Relaxed point defects in Y2SnMg7 (P4/mmm)

Each is one defect in a periodic cell, named by the atoms that it adds and removes. Nearby atoms may have rearranged, and its site needn't be the most stable one. Unless it was free, the lattice is the bulk crystal's, which may come from another functional.

One interstitial H atom (HMg28Sn4Y8, net moment 0.8 μB), relaxed in r2SCAN with the lattice free:
41
Lattice="-4.5715 -4.5715 0 -9.143 0 0 22.8576 0 -23.4601" pbc="T T T"
Sn 13.697 -0.02 -21.068
Sn 18.268 -0.02 -21.068
Y 11.411 -2.306 -20.665
Y 15.983 -2.306 -20.629
Mg 9.132 -2.298 -18.261
Mg 13.69 -2.315 -18.261
Mg 11.42 -0.027 -18.261
Mg 15.974 -0.014 -18.261
Mg 6.84 -2.306 -16.151
Mg 11.411 -2.306 -16.132
Mg 9.125 -0.02 -16.048
Mg 13.697 -0.02 -16.048
Mg 4.557 -2.306 -13.919
Mg 9.122 -2.306 -13.919
Mg 6.839 -0.024 -13.919
Mg 11.411 -0.017 -13.919
Mg 2.268 -2.306 -11.752
Mg 6.84 -2.306 -11.744
Mg 4.554 -0.02 -11.748
Mg 9.125 -0.02 -11.748
Mg -0.014 -2.306 -9.579
Mg 4.55 -2.306 -9.579
Mg 2.268 -0.024 -9.579
Mg 6.84 -0.017 -9.579
Mg -0.018 -0.02 -7.451
Mg 4.554 -0.02 -7.451
Mg -2.303 -2.306 -7.37
Mg 2.268 -2.306 -7.347
Mg -4.58 -2.304 -5.238
Mg -0.027 -2.309 -5.238
Mg -2.301 -0.03 -5.238
Mg 2.265 -0.011 -5.238
Y -6.875 -2.306 -2.87
Y -2.303 -2.306 -2.811
Sn -4.589 -0.02 -2.393
Sn -0.018 -0.02 -2.393
H -6.875 -2.306 -0.656
Y -9.149 -2.307 -0.016
Y -4.601 -2.305 -0.016
Y -6.876 -0.033 -0.016
Y -2.302 -0.008 -0.016
